Relaxed surfaces of La2Ni4Si3Zn (P4mm)

Miller indices refer to the conventional cell with roughly a = 4.1 Å, c = 9.9 Å. A slab's termination, or an adsorbate's site, needn't be the most stable one. Unless it was free, the lattice is the bulk crystal's, which may come from another functional.

A (001) slab (La2Ni4Si3Zn, net moment 0.7 μB), relaxed in r2SCAN with the first 5 atoms held:
10
Lattice="4.1004 0 0 0 4.1004 0 0 0 24.1811" pbc="T T F"
Zn 0 0 6.657
Ni 2.05 0 7.902
Ni 0 2.05 7.902
Si 2.05 2.05 8.905
La 0 0 10.229
Si 2.05 2.05 11.513
Ni 2.05 0 12.662
Ni 0 2.05 12.662
Si 0 0 13.762
La 2.05 2.05 14.884

A (001) slab with H added as an adsorbate (HLa8Ni16Si12Zn4), relaxed in r2SCAN with the first 20 atoms held:
41
Lattice="8.2008 0 0 0 8.2008 0 0 0 24.1811" pbc="T T F"
Zn 0 0 6.657
Zn 4.1 0 6.657
Zn 0 4.1 6.657
Zn 4.1 4.1 6.657
Ni 2.05 0 7.902
Ni 6.151 0 7.902
Ni 0 2.05 7.902
Ni 4.1 2.05 7.902
Ni 2.05 4.1 7.902
Ni 6.151 4.1 7.902
Ni 0 6.151 7.902
Ni 4.1 6.151 7.902
Si 2.05 2.05 8.905
Si 6.151 2.05 8.905
Si 2.05 6.151 8.905
Si 6.151 6.151 8.905
La 0 0 10.229
La 4.1 0 10.229
La 0 4.1 10.229
La 4.1 4.1 10.229
Si 2.05 2.046 11.535
Si 6.151 2.059 11.529
Si 6.151 6.142 11.529
Si 2.05 6.154 11.535
Ni 6.151 0 12.625
Ni 2.05 0 12.667
Ni 0.008 2.082 12.672
Ni 4.093 2.082 12.672
Ni 2.05 4.1 12.657
Ni 6.151 4.1 12.71
Ni 0.008 6.119 12.672
Ni 4.093 6.119 12.672
Si 4.121 0 13.709
Si 8.18 0 13.709
Si 0.038 4.1 13.817
Si 4.062 4.1 13.817
La 6.151 2.047 14.867
La 6.151 6.154 14.867
La 2.05 1.926 15.008
La 2.05 6.275 15.008
H 2.05 0 16.445

A (001) slab with S added as an adsorbate (La8Ni16SSi12Zn4), relaxed in r2SCAN with the first 20 atoms held:
41
Lattice="8.2008 0 0 0 8.2008 0 0 0 24.1811" pbc="T T F"
Zn 0 0 6.657
Zn 4.1 0 6.657
Zn 0 4.1 6.657
Zn 4.1 4.1 6.657
Ni 2.05 0 7.902
Ni 6.151 0 7.902
Ni 0 2.05 7.902
Ni 4.1 2.05 7.902
Ni 2.05 4.1 7.902
Ni 6.151 4.1 7.902
Ni 0 6.151 7.902
Ni 4.1 6.151 7.902
Si 2.05 2.05 8.905
Si 6.151 2.05 8.905
Si 2.05 6.151 8.905
Si 6.151 6.151 8.905
La 0 0 10.229
La 4.1 0 10.229
La 0 4.1 10.229
La 4.1 4.1 10.229
Si 2.053 2.053 11.532
Si 6.148 2.053 11.532
Si 2.053 6.148 11.532
Si 6.148 6.148 11.532
Ni 2.066 0 12.67
Ni 6.135 0 12.67
Ni 4.1 2.043 12.684
Ni 0 2.066 12.67
Ni 2.043 4.1 12.684
Ni 6.158 4.1 12.684
Ni 0 6.135 12.67
Ni 4.1 6.158 12.684
Si 0 0 13.645
Si 4.1 0 13.792
Si 0 4.1 13.792
Si 4.1 4.1 13.779
La 2.029 2.029 14.936
La 6.172 2.029 14.936
La 2.029 6.172 14.936
La 6.172 6.172 14.936
S 0 0 15.983
